Relaxed structures: amorphous Si62B23Al15 oxynitride with 20% N

A learned potential made each cell by melting and quenching, and DFT then relaxed it at 0 K.

A cell of the glass, with its volume free (Al6B9N13O51Si24), relaxed in r2SCAN+rVV10:
103
Lattice="11.1751 0 0 0 11.1751 0 0 0 11.1751" pbc="T T T"
O 2.277 5.367 0.052
Si 3.792 0.857 0.306
B 9.66 1.684 0.33
Si 6.594 4.748 0.35
N 10.254 0.358 0.506
Si 9.151 6.085 0.469
N 10.863 5.779 0.567
O 8.203 4.818 0.726
O 6.065 6.199 0.862
O 2.46 1.128 1.179
O 10.004 2.709 1.178
O 1.037 3.496 1.219
O 4.828 0.03 1.288
O 6.053 3.524 1.331
O 6.27 8.952 1.356
Si 2.232 4.536 1.483
N 8.738 7.323 1.638
B 10.531 10.633 1.643
B 0.078 2.679 1.726
Si 0.312 6.454 1.932
O 3.54 3.839 2.047
Al 6.875 7.241 1.983
O 0.656 10.475 2.044
B 9.642 8.338 2.144
Si 5.807 10.374 2.204
N 9.499 9.799 2.333
Si 1.526 0.639 2.384
O 10.97 7.862 2.436
O 7.167 0.003 2.552
Si 5.034 3.443 2.583
N 1.599 5.71 2.622
O 0.415 1.796 2.709
O 5.014 2.051 3.471
Si 8.37 10.489 3.454
O 5.443 4.585 3.619
N 6.127 7.143 3.638
O 5.231 9.738 3.586
O 2.388 0.387 3.679
O 7.703 9.194 4.194
Al 1.968 6.231 4.309
Si 5.164 5.97 4.371
Si 6.179 8.63 4.418
O 3.604 6.398 4.508
O 8.841 0.346 4.618
Si 5.029 1.738 5.099
O 0.501 6.552 5.118
Al 2.508 0.007 5.285
O 4.266 0.307 5.617
O 6.53 1.61 5.643
O 9.432 4.967 5.555
O 4.01 2.866 5.709
O 5.57 5.65 5.908
O 2.717 9.464 5.94
Al 8.138 1.138 6
N 5.626 8.568 6.008
Si 10.893 5.582 6.151
O 7.827 7.036 6.407
Al 4.419 9.814 6.47
O 1.229 11.11 6.492
O 0.924 4.597 6.614
Si 8.567 5.654 6.814
B 1.625 9.85 6.822
B 5.026 5.683 7.166
Si 6.549 7.71 7.185
Si 3.807 3.327 7.277
O 3.897 4.958 7.433
O 10.887 2.607 7.533
N 10.065 6.103 7.528
N 8.843 1.31 7.664
O 2.355 2.879 7.846
O 1.153 9.016 7.771
Si 0.92 3.592 7.909
O 7.662 4.788 7.859
B 10.255 1.51 8.023
O 4.958 2.632 8.073
O 7.077 8.976 8.076
O 4.23 9.965 8.136
N 5.832 6.409 8.158
B 6.62 5.206 8.731
O 9.526 8.415 8.723
Si 10.11 6.941 8.948
O 10.943 0.765 8.973
Si 8.177 9.146 9.23
Si 8.151 1.036 9.259
Si 1.194 8.582 9.342
O 0.663 4.334 9.352
O 6.611 1.223 9.501
N 0.556 7.011 9.534
Si 3.894 9.667 9.648
N 8.75 10.645 9.639
Al 5.584 2.632 9.673
O 2.72 8.555 9.84
N 6.287 4.391 9.89
O 9.058 6.327 10.028
Si 10.403 10.869 10.089
O 0.271 9.629 10.198
O 3.346 11.006 10.328
O 8.937 1.99 10.381
Si 0.874 5.559 10.402
O 5.17 9.1 10.441
O 7.472 8.502 10.563
O 4.39 2.189 10.879
B 6.287 8.849 11.098

A cell of the glass, with its volume free (Al5B9N12O49Si23), relaxed in r2SCAN+rVV10:
98
Lattice="10.8525 0 0 0 10.8525 0 0 0 10.8525" pbc="T T T"
O 0.286 6.222 0.033
B 10.325 7.329 0.041
B 2.854 3.713 0.184
O 9.296 1.258 0.44
O 3.001 0.377 0.574
Si 5.735 8.449 0.765
N 6.658 5.298 0.885
O 2.781 6.112 0.863
Al 4.735 5.526 0.966
O 10.017 7.85 1.237
O 5.391 9.936 1.188
Al 6.15 0.654 1.28
O 2.628 3.073 1.331
O 7.192 7.961 1.296
O 2.472 9.089 1.398
N 5.2 2.243 1.469
O 4.756 7.319 1.494
B 2.89 10.36 1.633
B 8.869 1.013 1.702
O 7.751 0.094 1.775
Si 7.262 6.471 1.939
Al 3.011 7.574 1.927
Si 3.962 3.013 2.354
O 4.419 4.629 2.531
Si 9.874 7.549 2.838
O 3.181 10.798 2.912
N 9.301 1.282 2.99
N 8.629 6.352 2.986
O 6.237 6.384 3.394
Al 8.521 10.403 3.406
O 9.425 8.948 3.45
B 1.743 6.213 3.64
N 2.991 6.883 3.573
N 0.516 7.124 3.64
O 1.618 4.844 3.672
N 3.271 2.51 3.833
Al 4.492 5.891 3.808
O 7.025 10.218 4.238
Si 3.35 0.822 4.268
Si 7.601 5.961 4.311
Si 10.02 1.806 4.4
O 0.518 2.686 4.39
Si 1.924 3.46 4.482
B 0.847 8.169 4.507
O 7.491 4.399 4.553
O 6.554 1.977 4.654
O 10.339 0.311 4.966
O 4.687 0.313 5.062
Si 6.303 0.44 5.158
O 2.139 0.666 5.3
Si 7.463 3.053 5.44
O 4.559 5.269 5.376
N 1.125 9.064 5.37
O 8.998 2.535 5.466
O 7.621 6.78 5.67
Si 0.836 10.648 5.72
O 2.322 3.924 6
Si 3.427 5.024 6.491
O 7.076 0.348 6.597
O 2.606 6.405 6.84
O 6.773 3.376 6.876
B 7.585 6.467 7.013
O 0.472 0.289 7.204
O 6.528 5.842 7.606
O 9.179 9.525 7.64
O 4.3 4.408 7.722
O 8.688 6.851 7.694
Si 7.816 10.423 7.817
Si 5.919 4.341 7.892
Si 2.444 7.604 7.934
O 3.879 8.445 7.938
O 1.011 8.404 7.951
O 6.622 9.328 8.188
Si 10.444 9.013 8.602
Si 0.753 0.655 8.737
O 8.288 0.804 8.816
Si 5.14 9.033 8.809
O 2.342 0.397 8.858
B 8.923 6.816 9.042
N 0.311 2.191 9.207
O 2.422 6.811 9.346
N 6.212 3.884 9.497
O 0.014 10.279 9.535
O 4.689 10.418 9.46
B 0.965 3.203 9.644
N 9.793 7.787 9.616
O 4.164 2.018 9.736
O 8.384 5.849 9.826
Si 3.511 0.551 9.908
Si 8.282 1.761 10.131
N 1.805 4.178 10.136
O 5.475 8.042 10.064
O 8.537 3.371 10.309
Si 7.478 4.634 10.364
Si 1.776 5.871 10.449
O 6.679 1.528 10.593
Si 5.341 2.767 10.586
O 4.166 4.19 10.804

A cell of the glass, with its volume free (Al6B8N12O49Si23), relaxed in r2SCAN+rVV10:
98
Lattice="10.8004 0 0 0 10.8004 0 0 0 10.8004" pbc="T T T"
Si 0.114 9.649 0.006
O 5.436 6.383 0.12
Si 6.529 7.614 0.194
O 3.495 9.69 0.25
B 10.524 1.641 0.275
Si 5.141 2.26 0.366
O 7.916 4.57 0.63
Si 4.889 5.006 0.725
O 6.669 2.282 0.995
O 2.52 7.425 1.008
O 3.314 4.996 1.081
O 0.34 2.112 1.427
O 0.178 9.176 1.534
Si 7.166 3.636 1.725
N 4.215 1.861 1.799
O 6.611 7.941 1.804
N 5.591 10.47 1.808
Si 2.602 6.16 1.928
N 5.766 4.577 2.195
B 4.7 0.575 2.32
O 1.27 5.578 2.566
Si 6.084 9.166 2.774
Si 0.78 1.738 2.926
B 3.316 1.807 2.875
O 1.22 0.204 2.996
O 8.092 3.282 2.982
Si 0.587 9.509 3.038
O 3.789 6.284 3.175
O 3.819 0.492 3.477
N 2.225 2.549 3.454
Si 4.979 5.013 3.622
O 1.864 8.678 3.563
O 7.338 9.628 3.684
N 4.734 8.624 3.765
O 10.268 1.882 3.87
B 4.76 7.243 3.875
O 10.001 9.58 3.854
Si 9.28 3.13 4.047
O 10.205 4.425 4.007
Si 0.709 5.377 4.082
Al 3.187 9.675 4.172
O 5.63 6.313 4.411
O 4.305 3.837 4.47
O 0.139 6.816 4.472
Si 8.603 9.33 4.615
Si 2.745 3.358 4.93
O 8.572 7.772 5.12
N 1.921 4.863 5.171
O 8.559 2.868 5.486
Si 9.983 7.235 5.705
N 2.404 10.23 5.788
O 8.512 10.29 5.912
O 4.831 0.323 6.246
N 2.739 2.38 6.326
O 10.758 8.547 6.265
B 7.761 3.199 6.455
Si 3.241 0.723 6.582
O 6.652 4.036 6.582
Al 2.348 5.813 6.704
O 9.892 5.961 6.679
Si 1.317 9.291 6.699
B 5.397 10.148 7.049
O 3.991 6.249 7.119
O 2.198 7.855 7.07
O 4.784 8.902 7.251
Si 8.177 10.123 7.489
O 6.595 10.429 7.634
Si 3.786 7.736 7.731
Al 1.817 3.005 7.931
O 7.983 2.959 7.877
B 7 4.055 7.923
O 1.409 4.886 7.934
O 0.773 10.268 7.866
O 8.446 8.606 8.009
N 0.167 2.254 8.15
O 3.271 0.476 8.209
Al 10.599 5.642 8.231
O 9.11 0.382 8.299
Si 10.745 0.632 8.606
O 6.876 4.871 8.937
Al 9.482 2.872 8.957
O 10.373 7.095 9.075
B 3.682 1.427 9.161
O 2.985 2.6 9.179
O 9.421 4.68 9.226
O 3.512 7.697 9.313
Si 9.067 7.969 9.373
N 4.831 1.105 10.003
Si 8.07 5.306 10.021
O 1.253 8.809 10.027
N 7.947 6.967 10.219
O 6.101 8.933 10.208
N 0.224 0.48 10.339
O 9.432 9.192 10.34
O 5.046 3.761 10.538
Si 2.719 8.424 10.538
O 9.467 2.346 10.593
Al 5.11 10.243 10.782

A cell of the glass, with its volume free (Al6B9N13O51Si24), relaxed in r2SCAN+rVV10:
103
Lattice="11.4423 0 0 0 11.4423 0 0 0 11.4423" pbc="T T T"
N 4.781 2.165 0.249
O 1.798 9.442 0.253
O 6.212 11.05 0.263
B 0.115 1.396 0.44
Al 6.264 3.44 0.549
O 5.397 8.899 0.511
B 6.484 9.728 0.476
O 1.256 2.109 0.594
O 11.286 7.719 0.637
N 7.851 9.219 0.626
Al 8.821 1.028 0.703
O 7.246 1.935 0.808
Si 5.775 0.989 0.937
O 10.345 1.771 0.96
Si 2.902 5.795 1.126
O 4.603 6.316 1.093
Si 1.202 8.363 1.284
O 2.228 7.162 1.616
O 6.426 4.519 1.836
O 2.837 4.533 2.034
Si 8.587 9.815 2.075
O 8.181 0.01 2.172
O 10.183 9.962 2.257
Si 5.668 5.792 2.409
O 5.335 0.789 2.463
O 6.661 7.08 2.456
O 1.019 9.053 2.711
B 7.717 7.492 3.237
O 8.072 8.814 3.239
O 0.615 0.253 3.338
Si 0.013 10.17 3.263
Al 7.885 0.945 3.749
Al 3.249 4.363 3.737
O 9.21 2.111 3.81
O 3.889 2.754 3.8
N 4.724 5.567 3.756
Si 4.94 1.567 3.882
O 8.415 6.551 3.923
N 6.506 1.936 4.451
O 10.87 5.659 4.555
O 4.309 0.346 4.741
B 10.13 1.905 4.68
O 1.954 4.958 4.753
O 8.163 11.045 4.831
Si 0.52 0.305 5.032
O 5.348 7.932 5.04
N 11.355 10.099 4.987
Si 9.561 6.452 5.076
Si 5.114 6.313 5.193
O 1.111 7.573 5.167
Si 0.853 5.942 5.332
O 9.976 7.942 5.544
N 10.992 1.533 5.582
O 1.907 0.301 5.845
Si 0.003 8.626 5.794
O 6.417 5.734 5.956
Si 3.437 11.331 6.003
Si 6.635 2.272 6.106
O 3.629 9.723 6.08
O 3.894 6.095 6.242
Si 5.03 8.943 6.274
Si 7.515 10.933 6.27
O 8.978 5.673 6.351
O 6.252 9.976 6.418
O 7.594 3.479 6.568
O 5.127 2.467 6.706
Si 7.585 5.068 6.834
O 7.241 0.949 6.894
O 0.452 5.949 6.968
O 3.972 0.505 7.411
O 8.597 10.222 7.353
N 0.319 8.674 7.505
O 4.908 8.062 7.634
B 4.758 1.567 7.697
Si 4.033 6.682 7.737
Si 0.853 7.102 8.061
B 9.523 10.325 8.183
O 7.445 5.426 8.411
N 2.508 6.829 8.38
B 0.371 9.697 8.549
O 4.851 5.699 8.713
O 5.268 1.746 8.949
N 10.555 10.386 9.028
O 1.495 10.019 9.215
Si 6.251 5.493 9.505
N 0.588 7.114 9.825
O 3.206 3.054 9.936
Si 4.795 2.847 10.034
Si 2.321 6.794 10.046
N 5.987 4.05 10.329
B 10.403 11.229 10.313
O 9.614 7.271 10.479
O 3.666 7.644 10.547
N 6.501 6.866 10.572
O 9.136 0.124 10.661
Si 1.639 10.734 10.708
O 2.887 0.258 10.833
B 10.958 7.35 10.776
N 0.153 0.141 11.009
O 2.456 5.513 11.047
Al 8.071 7.702 11.061
Al 2.798 1.953 11.267
Si 5.071 7.467 11.314

A cell of the glass, with its volume free (Al6B9N13O51Si24), relaxed in r2SCAN+rVV10:
103
Lattice="11.0137 0 0 0 11.0137 0 0 0 11.0137" pbc="T T T"
O 2.56 10.381 0.248
Si 6.507 6.641 0.342
Si 6.4 9.943 0.421
O 8.018 6.174 0.587
O 6.117 8.281 0.641
N 0.62 4.867 0.697
Si 10.394 0.84 0.768
O 3.078 4.666 0.841
Si 0.213 6.512 0.77
O 5.043 10.675 0.907
B 1.964 5.341 1.029
Al 4.649 4.216 1.235
N 1.773 6.827 1.408
O 9.842 2.128 1.498
B 8.993 5.804 1.486
O 7.579 10.281 1.467
N 5.568 5.975 1.576
Si 3.563 10.382 1.55
Al 10.889 3.529 1.665
O 9.94 6.769 1.73
O 10.933 10.658 1.694
O 9.181 4.515 1.957
N 3.664 8.823 2.244
Al 5.234 7.789 2.317
O 2.964 0.595 2.416
O 1.287 2.798 2.404
B 10.723 9.578 2.488
Si 2.188 7.969 2.61
O 0.818 8.847 2.848
O 9.464 9.225 2.935
Si 7.888 9.652 2.923
N 4.926 3.876 3.053
Si 2.044 1.686 3.247
Si 5.828 5.277 3.19
O 6.788 8.341 3.165
Al 8.452 3.829 3.49
O 7.845 2.223 3.652
O 7.301 5.137 3.756
O 4.996 6.591 3.836
O 0.916 0.857 4.072
O 5.406 1.351 4.064
O 2.54 7.368 4.102
N 7.307 10.482 4.239
O 3.031 2.381 4.336
Si 4.612 2.742 4.294
Si 6.982 1.118 4.465
O 9.915 3.972 4.452
Si 3.898 7.123 4.948
Al 6.57 8.916 4.959
B 10.721 8.879 5.39
Si 0.29 0.556 5.505
O 10.887 7.587 5.506
N 4.838 8.429 5.572
N 10.546 10.123 5.584
O 5.06 3.307 5.785
O 10.175 1.705 5.925
Si 10.129 3.427 5.926
O 7.803 8.163 5.91
O 3.54 5.951 5.993
O 7.125 1.35 6.052
O 1.513 0.696 6.576
O 0.515 3.938 6.575
B 10.805 7.214 6.838
Al 8.499 1.744 6.946
O 8.879 3.463 6.937
Si 4.543 8.736 7.189
Si 8.049 7.464 7.312
Si 4.899 3.117 7.388
O 3.614 2.09 7.515
O 6.994 6.25 7.479
Si 3.568 5.818 7.625
N 9.629 6.921 7.586
O 3.228 9.671 7.58
O 0.866 7.094 7.709
Si 2.225 1.399 7.784
O 5.802 9.431 7.909
N 4.861 4.743 8.037
Si 0.968 4.082 8.136
N 3.7 7.475 8.118
O 2.323 4.943 8.167
O 8.696 0.707 8.28
O 5.931 2.372 8.421
B 2.814 8.603 8.405
O 7.855 8.499 8.58
N 1.24 2.489 8.705
Si 6.302 5.417 8.66
Si 10.745 6.511 8.843
B 6.864 9.397 8.769
O 10.866 4.901 8.962
O 2.029 0.419 9.231
O 7.252 4.313 9.367
O 2.031 8.956 9.472
Si 8.193 0.519 9.775
B 1.207 1.581 9.778
Si 6.498 2.946 9.87
O 5.98 6.482 9.859
N 6.959 10.314 9.895
B 2.226 10.192 10.007
O 10.821 7.162 10.307
O 7.561 1.872 10.415
O 9.487 0.139 10.66
O 0.687 1.452 10.963
O 5.425 3.314 10.999

A cell of the glass, with its volume free (Al5B9N12O49Si23), relaxed in r2SCAN+rVV10:
98
Lattice="10.9584 0 0 0 10.9584 0 0 0 10.9584" pbc="T T T"
Al 6.007 9.01 0.058
N 1.814 1.447 0.232
O 0.741 3.648 0.233
Si 5.581 2.366 0.345
O 7.14 1.919 0.43
Si 7.707 0.42 0.477
Si 3.607 6.275 0.609
O 2.986 7.777 0.613
O 10.863 6.159 0.689
O 6.462 10.461 1.024
N 5.206 5.989 1.219
Al 3.289 1.295 1.29
Si 0.95 4.837 1.261
O 2.468 5.33 1.274
O 8.981 0.104 1.383
O 9.282 8.394 1.473
O 5.753 8.301 1.713
N 4.768 2.389 1.852
Si 10.14 7.124 1.956
B 5.772 6.957 2.149
Si 9.098 9.779 2.409
O 3.083 0.398 2.729
O 0.434 4.619 2.743
O 9.262 6.001 2.692
O 0.51 7.714 2.655
B 5.514 1.766 2.8
Al 6.128 9.89 2.823
O 10.482 10.036 3.2
O 7.782 9.568 3.281
N 6.282 0.929 3.446
O 6.262 6.663 3.376
Si 9.985 4.804 3.604
N 9.249 3.35 3.71
Si 0.493 8.895 3.82
N 4.727 9.624 4.03
Si 3.255 10.417 4.004
B 9.042 2.173 4.161
O 3.896 6.778 4.244
O 1.928 9.505 4.173
O 8.718 0.954 4.516
B 2.812 5.987 4.587
O 2.901 4.663 4.815
Si 5.434 6.584 4.798
O 1.653 6.692 4.76
Si 7.087 0.904 4.992
O 10.257 5.551 5.01
O 10.667 8.243 5.084
Si 0.235 6.765 5.51
O 3.072 0.419 5.559
Si 5.317 9.418 5.641
O 5.463 5.26 5.715
N 6.021 7.86 5.815
O 7.027 2.249 5.892
N 6.215 10.817 6.033
B 3.099 1.879 6.104
Al 3.988 4.392 6.17
O 1.83 2.185 6.442
N 4.252 2.557 6.373
O 3.913 9.275 6.595
Al 5.745 1.586 6.873
Si 2.845 10.398 6.99
O 0.45 6.697 7.101
B 6.248 7.368 7.17
O 1.262 10.185 7.194
O 0.435 4.143 7.312
N 2.962 5.486 7.478
O 10.683 1.447 7.586
Si 0.837 2.621 7.635
O 7.498 7.228 7.739
Si 1.287 5.459 7.762
O 5.19 7.092 7.994
N 9.557 9.979 8.082
Si 0.015 10.853 8.068
O 3.364 0.244 8.312
Si 3.745 6.601 8.506
O 5.791 1.181 8.569
O 2.848 7.951 8.932
B 8.737 10.413 8.977
O 1.457 2.688 9.136
Si 4.693 0.276 9.283
Si 7.785 7.022 9.327
O 0.948 5.731 9.364
O 9.386 6.783 9.535
O 0.545 0.076 9.602
O 5.009 9.759 9.818
O 7.021 5.707 9.929
O 7.986 10.937 9.895
N 4.108 5.86 9.994
Si 10.889 6.772 10.022
O 7.305 8.254 10.216
O 0.632 8.199 10.266
Si 2.241 8.525 10.328
B 1.556 0.226 10.488
B 1.328 2.602 10.496
O 5.547 3.712 10.49
Si 5.613 5.325 10.608
O 4.491 1.202 10.706
O 2.381 10.089 10.749
